Relaxed crystal structures

TaS5 (P21/m), relaxed in rev-vdW-DF2:
{"group": "P2_1/m", "cell": {"a": 3.454, "b": 11.786, "c": 6.497, "beta": 105.4}, "sites": [["Ta", "2e", 0.2333, 0.25, 0.0873], ["S", "2e", 0.5847, 0.25, 0.8059], ["S", "4f", 0.1467, 0.0511, 0.9203], ["S", "4f", 0.1414, 0.6615, 0.6622]]}

Bi2Se (P-3m1), relaxed in rev-vdW-DF2:
{"group": "P-3m1", "cell": {"a": 4.229, "c": 24.193}, "sites": [["Bi", "2c", 0, 0, 0.1313], ["Bi", "2d", "1/3", "2/3", 0.053], ["Bi", "2d", "1/3", "2/3", 0.2941], ["Bi", "2d", "1/3", "2/3", 0.5392], ["Se", "2c", 0, 0, 0.3631], ["Se", "2d", "1/3", "2/3", 0.7781]]}

Bi2Se (P-3m1), relaxed in rev-vdW-DF2:
{"group": "P-3m1", "cell": {"a": 4.364, "c": 17.351}, "sites": [["Se", "1a", 0, 0, 0], ["Bi", "2d", "1/3", "2/3", 0.1041], ["Se", "2d", "1/3", "2/3", 0.8094], ["Bi", "2c", 0, 0, 0.3257], ["Bi", "2d", "1/3", "2/3", 0.4249]]}

CaC (C2/m), relaxed in rev-vdW-DF2:
{"group": "C2/m", "cell": {"a": 7.146, "b": 3.713, "c": 7.328, "beta": 116.23}, "sites": [["Ca", "4i", 0.2348, 0, 0.236], ["C", "4i", 0.4537, 0, 0.0579]]}
